Relaxed structures from a DFT study of these cases:
- an O vacancy with 2 N in place of 2 O beside it near the interface of amorphous Al2O3 on amorphous InGaZnO4
- an O vacancy near the interface of amorphous Al2O3 on amorphous InGaZnO4

They can include metastable forms and reference structures, such as a clean host or a free molecule. Learned potentials proposed many of the starting structures, and made any amorphous part.

A periodic cell (Al52Ga20In20N2O155Zn20), relaxed in HSE06:
269
Lattice="11 0 0 0 11 0 0 0 25.6374" pbc="T T T"
In 2.325 3.463 0.01
O 9.72 4.982 0.145
N 5.364 6.871 0.159
O 0.363 10.03 0.161
O 7.507 9.337 0.335
Zn 6.875 0.161 0.637
Zn 3.583 0.626 0.652
In 3.655 7.795 0.937
Ga 6 5.337 1.04
O 5.717 3.32 1.097
In 0.186 6.153 1.128
O 1.496 7.81 1.062
In 9.414 9.084 1.07
Zn 10.743 3.07 1.526
O 3.365 9.915 1.519
O 0.23 1.119 1.625
O 3.049 2.291 1.589
O 8.818 2.949 1.642
Zn 1.478 9.754 1.775
O 5.81 0.371 2.288
O 0.802 4.494 2.26
O 8.815 10.573 2.448
Ga 5.873 2.204 2.512
O 9.689 7.415 2.499
N 6.524 5.63 2.842
Ga 10.364 0.367 3.033
O 4.274 7.769 2.954
Zn 8.434 5.968 3.281
Ga 2.867 2.108 3.395
O 0.396 9.767 3.413
In 4.28 9.933 3.442
Zn 8.801 2.971 3.564
O 1.155 6.778 3.627
O 7.165 2.069 3.82
O 4.634 2.695 3.841
Ga 10.809 7.984 3.905
O 2.863 0.387 3.995
Zn 5.175 4.701 3.983
Ga 1.389 4.921 3.95
In 7.392 10.93 4.118
Zn 2.967 7.139 4.234
In 6.036 7.333 4.199
O 6.056 9.386 4.306
O 10.109 1.513 4.437
O 1.704 3.054 4.408
O 9.394 4.58 4.384
O 3.294 5.198 4.455
Zn 1.618 10.222 4.981
O 7.905 6.919 5.113
O 3 8.885 5.068
Ga 5.688 2.391 5.49
O 8.769 10.11 5.489
Zn 0.097 3.084 5.645
O 6.212 4.173 5.604
O 10.645 8.132 5.69
O 6.521 0.837 5.899
O 0.928 5.002 5.851
In 8.288 5.005 6.069
O 5.05 6.886 6.065
In 2.818 4.043 6.294
In 9.779 0.617 6.437
O 4.113 2.312 6.555
In 8.697 8.276 6.596
Zn 0.32 6.598 6.722
O 0.839 10.785 6.684
In 3.88 8.346 6.897
O 9.672 2.683 6.967
Zn 2.683 0.99 7.125
O 1.452 2.601 7.167
O 4.136 10.436 7.274
Zn 5.622 5.452 7.374
O 9.461 6.344 7.416
O 1.754 7.771 7.584
In 6.377 10.85 7.67
O 7.09 8.858 7.832
O 3.988 4.511 7.941
O 7.43 4.5 7.875
Ga 0.84 9.376 7.907
O 8.457 0.471 8.108
In 8.091 2.591 8.504
Ga 4.415 2.755 8.526
O 6.085 1.916 8.622
O 10.144 9.092 8.614
In 0.279 3.058 8.832
O 4.192 8.379 9.001
O 3.32 1.218 9.108
Zn 8.619 5.536 9.057
Ga 3.88 10.274 9.159
O 5.874 6.171 9.265
O 1.974 9.822 9.351
O 10.983 1.115 9.527
O 9.466 3.79 9.624
Zn 2.284 7.645 9.56
In 6.283 8.178 9.651
O 5.686 10.43 9.769
In 9.38 10.935 9.933
O 1.726 3.923 10.003
Ga 10.007 7.929 10.122
Zn 1.666 0.541 10.191
O 8.349 7.082 10.229
O 4.543 3.465 10.343
Ga 4.715 5.323 10.39
O 0.513 6.954 10.36
Zn 6.132 1.275 10.543
O 8.095 1.494 10.571
O 3.228 6.469 10.766
Ga 2.905 3.033 11.184
O 9.782 9.401 11.281
In 1.259 5.37 11.575
In 9.194 2.826 11.724
O 2.198 1.445 11.755
O 5.892 8.518 11.925
O 3.375 9.386 11.895
O 5.464 5.96 12.033
Zn 7.557 6.274 11.972
Ga 4.23 7.55 11.999
O 10.959 3.72 12.14
O 5.267 1.251 12.239
O 8.141 4.515 12.387
Zn 4.988 10.364 12.422
O 2.89 4.294 12.486
O 10.177 1.164 12.84
Ga 1.002 1.305 13.147
Ga 9.808 8.927 13.074
O 8.298 7.768 13.175
O 0.556 8.265 13.426
Ga 2.285 9.127 13.38
Zn 4.364 4.939 13.467
O 3.292 7.344 13.534
O 0.621 5.595 13.628
Ga 5.947 2.063 13.708
O 7.804 2.199 13.796
Ga 6.691 8.442 13.751
Al 0.02 3.991 13.887
O 5.893 3.864 14.017
O 1.527 10.763 13.985
Al 7.783 4.067 14.059
O 6.248 10.194 14.052
O 1.071 2.668 14.351
Al 0.666 6.954 14.649
O 9.5 9.927 14.557
In 9.303 1.053 14.809
O 9.506 3.874 14.822
O 7.483 5.573 15.032
O 3.087 9.209 15.137
O 5.762 7.604 15.202
O 5.325 1.453 15.379
O 4.159 5.69 15.391
Al 3.655 7.492 15.355
O 10.204 7.202 15.578
O 1.988 6.737 15.741
Al 1.936 10.413 15.744
Al 6.187 10.926 15.66
Al 5.86 5.649 15.846
O 3.083 3.409 15.913
Al 9.833 8.942 15.997
Al 1.4 2.538 16.132
Al 8.648 6.46 16.069
O 7.831 0.262 16.215
Al 2.503 5.061 16.185
O 2.217 1.004 16.337
O 8.208 8.226 16.344
O 10.548 1.88 16.378
O 0.719 4.265 16.436
O 0.431 9.627 16.428
Al 4.592 2.723 16.464
Al 9.86 3.56 16.672
O 5.768 4.058 16.803
O 5.523 9.743 16.756
Al 6.515 8.218 16.895
O 8.103 2.735 17.159
O 8.923 5.097 17.187
O 3.988 7.665 17.302
O 6.681 6.38 17.351
Al 7.327 4.224 17.616
O 2.683 10.126 17.662
Al 7.903 1.106 17.772
Al 4.192 9.329 17.832
O 4.258 1.849 17.944
O 2.609 5.245 17.949
Al 2.59 1.009 18.19
O 1.52 2.531 18.15
Al 0.97 9.527 18.151
O 10.26 3.452 18.545
Al 1.12 4.321 18.506
Al 2.847 6.897 18.45
O 1.418 7.893 18.625
O 6.488 0.51 18.652
O 9.338 0.78 18.742
O 6.788 8.505 18.658
O 10.221 9.039 18.664
Al 10.889 1.785 18.76
O 0.855 0.184 18.877
O 0.065 5.711 18.858
Al 7.216 6.827 19.095
O 7.525 4.551 19.33
Al 9.441 4.993 19.252
Al 10.697 7.377 19.304
O 8.924 6.771 19.357
Al 5.056 1.381 19.47
O 4.573 9.416 19.549
Al 9.48 10.284 19.671
Al 6.356 9.889 19.78
O 3.309 0.779 19.933
O 3.577 6.729 20.057
O 1.787 4.291 20.339
O 6.04 6.279 20.274
O 5.897 2.721 20.399
O 0.421 1.898 20.548
O 7.982 10.155 20.492
Al 6.16 4.525 20.676
Al 0.971 0.18 20.758
O 1.968 9.685 20.808
O 5.576 0.26 20.911
O 9.761 4.689 21.021
Al 2.946 5.431 21.039
O 0.099 7.381 21.026
Al 3.712 10.248 20.963
Al 5.001 7.468 21.119
O 10.404 10.405 21.12
O 6.284 8.704 21.419
Al 1.259 3.061 21.505
O 4.379 4.499 21.555
Al 6.541 1.571 21.687
Al 1.632 8.144 21.755
Al 0.143 5.724 21.865
O 8.207 2.134 21.991
O 3.673 8.477 21.957
Al 7.628 9.58 22.113
Al 8.723 3.872 22.169
O 7.15 4.735 22.226
O 1.939 6.343 22.16
O 2.685 2.436 22.438
O 1.021 0.37 22.589
O 0.564 4.077 22.719
Al 4.178 3.276 22.787
O 3.862 10.938 22.788
O 5.164 6.67 22.904
Al 10.589 10.206 22.875
O 7.082 0.079 23.04
O 9.062 9.034 23.002
O 5.62 2.283 23.068
O 0.707 8.807 23.246
Al 2.48 0.873 23.272
O 10.124 5.993 23.31
Al 6.556 5.773 23.573
Al 4.188 8.012 23.578
Al 8.569 1.547 23.683
Al 5.382 10.887 23.689
O 9.21 3.379 23.842
Al 9.357 7.458 23.814
O 9.938 0.492 24.129
O 7.624 7.104 24.15
O 5.434 9.167 24.209
Al 10.808 4.425 24.333
O 4.111 3.522 24.554
O 2.839 8.225 24.642
O 2.139 0.946 24.974
Al 5.742 2.671 24.962
O 6.774 4.558 24.951
Al 1.063 8.483 24.969
O 7.507 1.917 25.11
O 5.209 0.836 25.2
O 1.297 5.191 25.189
Al 6.536 8.129 25.156
O 0.33 2.744 25.254
O 10.284 7.772 25.31
Al 0.341 0.883 25.408
Ga 8.392 3.677 25.629

A periodic cell (Al52Ga20In20N2O155Zn20), relaxed in HSE06:
269
Lattice="11 0 0 0 11 0 0 0 25.6374" pbc="T T T"
In 2.3 3.402 0.012
O 9.72 5.065 0.038
N 5.332 6.845 0.129
O 0.397 10.052 0.17
O 7.475 9.271 0.361
Zn 6.733 0.013 0.674
Zn 3.599 0.602 0.679
In 3.642 7.772 0.925
Ga 5.933 5.309 1.021
O 1.491 7.781 1.029
O 5.676 3.301 1.097
In 0.204 6.133 1.097
In 9.377 8.985 1.109
Zn 10.671 3.099 1.547
O 3.332 9.87 1.503
O 0.01 1.157 1.614
O 3.007 2.253 1.621
O 8.757 3.544 1.83
Zn 1.463 9.672 1.786
O 5.581 0.333 2.207
O 0.795 4.482 2.252
Ga 5.809 2.139 2.484
O 9.704 7.286 2.452
O 8.788 10.453 2.494
N 6.497 5.593 2.814
Zn 8.451 5.372 2.926
O 4.303 7.734 2.939
Ga 10.343 0.265 3.049
Ga 2.843 2.061 3.428
O 0.373 9.69 3.402
In 4.259 9.893 3.431
O 7.216 1.861 3.624
O 1.197 6.754 3.621
Zn 8.828 2.78 3.689
O 4.637 2.629 3.863
Ga 1.41 4.9 3.935
Ga 10.765 7.863 3.889
O 2.813 0.333 3.997
Zn 5.175 4.662 3.974
Zn 3.02 7.098 4.242
In 6.135 7.294 4.152
In 7.425 10.845 4.197
O 6.055 9.355 4.287
O 1.677 3.033 4.417
O 9.413 4.438 4.447
O 3.307 5.146 4.447
O 10.112 1.409 4.461
Zn 1.588 10.127 4.979
O 3.021 8.849 5.069
O 7.902 6.936 5.194
Ga 5.627 2.357 5.532
O 6.247 4.096 5.547
O 8.784 10.088 5.581
Zn 0.062 3.136 5.662
O 10.657 8.103 5.668
O 0.942 5.009 5.844
O 6.558 0.861 5.91
In 8.27 5.053 6.038
O 5.059 6.846 6.032
In 2.803 4.036 6.303
In 9.823 0.589 6.503
O 4.073 2.283 6.569
In 8.72 8.249 6.65
Zn 0.342 6.598 6.731
O 0.874 10.758 6.698
In 3.934 8.332 6.886
O 9.691 2.642 6.998
Zn 2.641 0.97 7.131
O 1.437 2.609 7.18
O 4.173 10.422 7.273
Zn 5.627 5.466 7.385
O 9.5 6.326 7.444
O 1.777 7.758 7.588
In 6.389 10.845 7.685
O 7.426 4.511 7.848
O 4.004 4.496 7.928
O 7.09 8.855 7.865
Ga 0.861 9.352 7.928
O 8.452 0.466 8.143
In 8.078 2.597 8.489
Ga 4.396 2.744 8.537
O 6.076 1.919 8.618
O 10.154 9.077 8.606
In 0.267 3.051 8.846
O 4.206 8.366 8.997
O 3.309 1.205 9.099
Zn 8.616 5.529 9.054
Ga 3.889 10.263 9.154
O 5.882 6.159 9.281
O 1.99 9.81 9.364
O 10.986 1.095 9.516
O 9.448 3.782 9.628
Zn 2.303 7.625 9.554
In 6.287 8.172 9.672
O 5.677 10.437 9.792
O 1.719 3.923 10.008
In 9.369 10.949 9.97
Ga 10.011 7.924 10.12
Zn 1.67 0.531 10.194
O 8.355 7.076 10.234
O 4.534 3.458 10.349
Ga 4.723 5.315 10.408
O 0.522 6.959 10.366
Zn 6.122 1.285 10.547
O 8.079 1.504 10.587
O 3.235 6.461 10.773
Ga 2.895 3.036 11.195
O 9.783 9.396 11.282
In 1.256 5.375 11.581
In 9.182 2.837 11.73
O 2.191 1.445 11.754
O 5.895 8.514 11.929
O 3.379 9.383 11.898
O 5.465 5.959 12.047
Zn 7.561 6.281 11.978
Ga 4.231 7.549 12.006
O 10.951 3.726 12.142
O 5.257 1.257 12.244
O 8.134 4.522 12.394
Zn 4.99 10.367 12.414
O 2.885 4.296 12.495
O 10.17 1.161 12.831
Ga 0.994 1.304 13.144
Ga 9.81 8.929 13.079
O 8.3 7.773 13.18
O 0.556 8.267 13.428
Ga 2.286 9.128 13.38
Zn 4.359 4.939 13.476
O 3.288 7.344 13.537
O 0.616 5.6 13.633
Ga 5.943 2.066 13.709
O 7.801 2.203 13.797
Ga 6.693 8.447 13.755
Al 0.017 3.996 13.89
O 5.89 3.866 14.023
O 6.25 10.2 14.049
O 1.526 10.765 13.981
Al 7.777 4.072 14.064
O 1.066 2.667 14.346
O 9.501 9.932 14.559
Al 0.663 6.959 14.655
In 9.3 1.056 14.808
O 9.501 3.876 14.821
O 7.481 5.58 15.034
O 3.09 9.216 15.135
O 5.761 7.611 15.202
O 5.324 1.458 15.381
O 4.158 5.697 15.392
Al 3.655 7.5 15.356
O 10.203 7.209 15.585
O 1.988 6.745 15.743
Al 1.939 10.42 15.74
Al 6.186 10.931 15.658
Al 5.859 5.658 15.848
O 3.084 3.415 15.904
Al 9.833 8.951 16.004
Al 1.401 2.544 16.126
Al 8.644 6.47 16.073
O 7.829 0.266 16.215
Al 2.503 5.067 16.179
O 2.221 1.011 16.332
O 8.205 8.237 16.342
O 10.548 1.884 16.375
O 0.719 4.271 16.423
O 0.434 9.637 16.423
Al 4.592 2.731 16.462
Al 9.859 3.564 16.668
O 5.765 4.068 16.804
O 5.522 9.752 16.755
Al 6.513 8.227 16.895
O 8.101 2.74 17.155
O 8.921 5.102 17.185
O 6.683 6.391 17.349
O 3.991 7.673 17.299
Al 7.325 4.228 17.615
O 2.686 10.136 17.659
Al 7.9 1.112 17.772
Al 4.192 9.337 17.832
O 4.259 1.861 17.943
O 2.611 5.252 17.942
O 1.522 2.54 18.142
Al 0.972 9.54 18.147
Al 2.591 1.019 18.186
Al 2.846 6.904 18.442
O 10.262 3.46 18.535
Al 1.122 4.329 18.499
O 1.419 7.904 18.611
O 6.485 0.518 18.654
O 9.338 0.79 18.738
O 6.788 8.516 18.657
O 10.219 9.052 18.651
Al 10.89 1.793 18.751
O 0.067 5.721 18.841
O 0.856 0.195 18.87
Al 7.216 6.836 19.091
Al 9.442 5.003 19.234
O 7.524 4.558 19.326
O 8.926 6.782 19.341
Al 10.698 7.388 19.285
Al 5.054 1.391 19.472
O 4.573 9.425 19.548
Al 9.48 10.294 19.665
Al 6.355 9.9 19.78
O 3.308 0.79 19.93
O 3.58 6.738 20.047
O 1.791 4.307 20.33
O 6.039 6.289 20.268
O 5.899 2.727 20.399
O 0.424 1.911 20.538
O 7.981 10.172 20.487
Al 6.155 4.533 20.668
Al 0.971 0.195 20.756
O 1.965 9.7 20.799
O 5.57 0.269 20.918
O 9.767 4.698 20.999
Al 2.952 5.443 21.036
O 0.105 7.396 21.002
Al 3.708 10.26 20.962
Al 5 7.486 21.103
O 10.404 10.419 21.113
O 6.286 8.717 21.413
Al 1.271 3.069 21.491
O 4.38 4.504 21.557
Al 6.545 1.579 21.692
Al 1.625 8.161 21.744
Al 0.152 5.736 21.834
O 3.675 8.497 21.944
O 8.21 2.139 21.993
Al 8.723 3.881 22.138
O 1.943 6.361 22.147
Al 7.627 9.599 22.109
O 7.15 4.743 22.208
O 2.69 2.443 22.429
O 1.018 0.387 22.59
O 0.573 4.088 22.698
Al 4.18 3.283 22.795
O 3.848 10.951 22.797
O 5.156 6.682 22.885
Al 10.581 10.224 22.87
O 7.075 0.091 23.043
O 9.056 9.047 22.992
O 5.636 2.306 23.073
O 0.703 8.828 23.23
Al 2.47 0.894 23.285
O 10.145 6.025 23.27
Al 6.543 5.776 23.547
Al 4.174 8.017 23.564
Al 8.582 1.595 23.703
Al 5.378 10.881 23.671
O 9.214 3.416 23.81
Al 9.357 7.467 23.794
O 9.93 0.504 24.125
O 7.621 7.095 24.129
O 5.43 9.164 24.204
Al 10.817 4.446 24.297
O 4.101 3.504 24.563
O 2.83 8.239 24.626
O 6.739 4.567 24.934
O 2.127 1.016 24.992
Al 5.753 2.675 24.964
Al 1.057 8.51 24.954
Al 6.515 8.092 25.135
O 5.231 0.831 25.182
O 7.562 1.997 25.167
O 1.319 5.154 25.174
O 0.257 2.753 25.285
O 10.282 7.808 25.282
Al 0.298 0.889 25.421
Ga 8.384 3.772 25.598

A periodic cell (Al52Ga20In20N2O155Zn20, charge -2), relaxed in HSE06:
269
Lattice="11 0 0 0 11 0 0 0 25.6374" pbc="T T T"
N 5.518 6.837 0.059
Ga 8.292 3.616 0.208
O 0.203 9.862 0.202
O 7.49 9.41 0.302
Zn 6.798 0.203 0.61
Zn 3.436 0.795 0.628
In 2.872 4.34 0.574
In 3.554 7.053 0.932
O 8.434 5.346 1.008
O 5.967 3.31 1.142
Ga 6.43 5.526 1.054
O 1.347 7.685 1.073
In 9.365 9.059 1.052
In 10.847 6.147 1.157
Zn 0.186 2.889 1.494
O 2.949 2.439 1.63
O 9.213 2.765 1.565
O 3.269 10.158 1.61
O 0.409 0.934 1.672
Zn 1.508 9.581 1.754
O 5.902 0.377 2.356
O 0.554 4.563 2.353
O 9.65 7.473 2.531
O 8.845 10.534 2.503
Ga 5.953 2.213 2.555
O 4.205 7.783 2.841
N 6.42 5.693 2.949
Ga 10.414 0.3 3.041
Zn 8.403 5.768 3.077
Ga 2.897 2.094 3.428
In 4.258 9.932 3.367
Zn 8.964 2.917 3.45
O 0.435 9.722 3.46
O 7.27 2.122 3.836
O 4.674 2.708 3.842
O 1.099 6.793 3.766
Zn 5.077 4.736 3.954
Ga 1.312 4.946 3.989
Ga 10.753 8.006 3.957
In 7.374 10.932 4.089
O 2.966 0.459 4.225
Zn 2.95 7.164 4.161
In 6.038 7.363 4.203
O 5.998 9.404 4.336
O 1.701 3.081 4.386
O 9.351 4.553 4.37
O 10.187 1.465 4.453
O 3.235 5.222 4.51
Zn 1.647 10.219 4.97
O 3.01 8.868 5.071
O 7.893 6.968 5.157
Ga 5.715 2.432 5.485
O 8.712 10.105 5.509
Zn 0.128 3.017 5.637
O 6.156 4.223 5.617
O 10.626 8.171 5.759
O 6.546 0.88 5.901
O 0.878 4.956 5.913
In 8.223 5.057 5.997
O 5.066 6.896 6.092
In 2.812 4.064 6.311
In 9.785 0.573 6.421
O 4.149 2.35 6.571
In 8.664 8.273 6.612
Zn 0.289 6.586 6.714
O 0.834 10.764 6.69
In 3.873 8.337 6.883
Zn 2.752 0.968 7.02
O 9.758 2.615 7.028
O 1.508 2.559 7.159
Zn 5.613 5.433 7.346
O 4.161 10.433 7.274
O 9.444 6.349 7.436
O 1.745 7.744 7.598
In 6.373 10.859 7.652
O 7.449 4.471 7.839
O 7.092 8.884 7.876
Ga 0.826 9.347 7.883
O 3.974 4.523 7.988
O 8.452 0.461 8.111
In 8.1 2.578 8.48
Ga 4.406 2.745 8.523
O 6.086 1.914 8.638
O 10.146 9.101 8.658
In 0.269 3.025 8.777
Zn 8.61 5.521 9.033
O 4.185 8.374 8.999
O 3.321 1.207 9.101
Ga 3.874 10.273 9.15
O 5.889 6.156 9.254
O 1.968 9.812 9.337
O 10.961 1.136 9.605
O 9.461 3.777 9.628
Zn 2.272 7.647 9.557
In 6.264 8.171 9.648
O 5.664 10.426 9.799
In 9.373 10.914 9.926
O 1.687 3.909 9.995
Ga 9.991 7.919 10.141
Zn 1.671 0.543 10.157
O 8.342 7.058 10.242
Ga 4.695 5.312 10.342
O 4.526 3.452 10.353
O 0.504 6.959 10.393
Zn 6.129 1.272 10.543
O 8.09 1.471 10.585
O 3.216 6.454 10.752
Ga 2.878 3.03 11.169
O 9.752 9.389 11.307
In 1.23 5.356 11.572
O 2.192 1.434 11.747
In 9.21 2.822 11.685
O 5.88 8.499 11.935
O 3.364 9.363 11.89
O 5.446 5.941 12.01
Zn 7.542 6.254 11.961
Ga 4.217 7.528 11.989
O 5.258 1.238 12.243
O 10.959 3.707 12.165
O 8.138 4.495 12.384
Zn 4.987 10.348 12.384
O 2.856 4.281 12.487
O 10.165 1.156 12.854
Ga 0.993 1.292 13.133
Ga 9.789 8.922 13.098
O 8.284 7.754 13.192
Zn 4.347 4.927 13.442
O 0.542 8.262 13.44
Ga 2.278 9.111 13.376
O 3.281 7.327 13.528
O 0.589 5.594 13.637
Ga 5.928 2.051 13.712
O 7.779 2.184 13.818
Ga 6.675 8.434 13.754
Al 0.019 3.98 13.911
O 5.876 3.858 14.004
O 1.538 10.757 13.976
Al 7.773 4.048 14.051
O 6.235 10.186 14.053
O 1.059 2.64 14.356
O 9.494 9.92 14.586
Al 0.643 6.952 14.661
In 9.294 1.051 14.813
O 9.491 3.841 14.823
O 7.475 5.566 15.014
O 3.094 9.2 15.127
O 5.742 7.592 15.2
O 5.304 1.445 15.386
O 4.143 5.683 15.381
Al 3.648 7.484 15.352
O 10.188 7.203 15.601
O 1.978 6.739 15.736
Al 1.953 10.411 15.736
Al 6.171 10.917 15.661
Al 5.848 5.643 15.823
O 3.079 3.41 15.907
Al 9.828 8.944 16.042
Al 1.405 2.535 16.132
Al 8.618 6.468 16.073
O 7.813 0.27 16.209
Al 2.486 5.061 16.179
O 2.235 1.004 16.329
O 8.184 8.234 16.345
O 10.541 1.871 16.408
O 0.707 4.266 16.387
O 0.45 9.622 16.405
Al 4.583 2.723 16.47
Al 9.85 3.565 16.67
O 5.758 4.059 16.783
O 5.509 9.73 16.753
Al 6.497 8.207 16.91
O 8.082 2.744 17.182
O 8.91 5.096 17.17
O 6.673 6.373 17.328
O 3.975 7.652 17.323
Al 7.306 4.243 17.614
O 2.692 10.122 17.649
Al 7.874 1.108 17.769
O 2.59 5.242 17.942
Al 4.192 9.318 17.851
O 4.259 1.88 17.966
O 1.518 2.537 18.118
Al 0.976 9.523 18.13
Al 2.597 1.016 18.19
O 10.255 3.455 18.518
Al 1.113 4.313 18.525
Al 2.826 6.886 18.472
O 6.46 0.51 18.628
O 1.393 7.884 18.595
O 10.193 9.034 18.586
O 9.313 0.759 18.72
Al 10.864 1.769 18.689
O 6.737 8.481 18.672
O 0.847 0.183 18.821
O 0.054 5.706 18.852
Al 7.181 6.784 19.112
O 7.487 4.646 19.311
Al 9.421 4.99 19.253
O 8.909 6.786 19.328
Al 10.675 7.376 19.279
Al 5.074 1.412 19.502
O 4.539 9.439 19.569
Al 9.44 10.251 19.635
Al 6.319 9.893 19.805
O 3.302 0.794 19.929
O 3.493 6.732 20.107
O 1.802 4.254 20.319
O 5.959 6.3 20.279
O 5.941 2.772 20.411
O 0.397 1.881 20.474
O 7.958 10.123 20.476
Al 0.924 0.165 20.709
Al 6.156 4.566 20.75
O 1.921 9.672 20.744
O 5.627 0.328 20.907
O 9.74 4.659 20.979
O 0.072 7.396 21.002
Al 3.65 10.26 20.967
Al 2.904 5.41 21.095
O 10.379 10.363 21.068
Al 4.941 7.479 21.174
Al 1.254 3.006 21.448
O 6.212 8.742 21.43
O 4.329 4.476 21.626
Al 6.594 1.652 21.735
Al 0.04 5.727 21.844
Al 1.606 8.136 21.753
O 3.565 8.499 21.984
Al 7.578 9.607 22.123
O 8.199 2.356 22.194
O 1.828 6.293 22.185
O 7.097 4.885 22.268
Al 8.766 4.233 22.425
O 0.972 0.373 22.507
O 2.619 2.417 22.478
O 0.496 4.018 22.645
O 3.825 10.963 22.724
Al 10.561 10.187 22.844
Al 4.106 3.254 22.872
O 5.026 6.724 22.907
O 7.084 0.127 23.026
O 9.04 9.043 22.952
O 5.529 2.205 23.081
O 9.737 5.915 23.08
Al 2.41 0.823 23.278
O 0.703 8.794 23.258
Al 4.119 8.103 23.623
Al 5.338 0.04 23.666
Al 6.377 5.839 23.701
Al 9.224 7.434 23.726
Al 8.597 1.583 23.763
O 7.51 7.21 24.045
O 9.926 0.441 24.106
O 9.28 3.493 24.125
O 5.368 9.277 24.186
Al 0.059 3.848 24.31
O 4.078 3.524 24.616
O 2.795 8.022 24.729
O 6.683 4.429 24.8
O 2.085 0.477 24.922
Al 5.75 2.759 24.988
Al 1.008 8.361 24.993
Al 6.496 8.241 25.111
O 5.156 0.91 25.235
O 7.513 1.888 25.157
O 0.459 2.443 25.221
O 10.167 7.62 25.234
O 0.798 5.054 25.308
Al 0.373 0.677 25.442
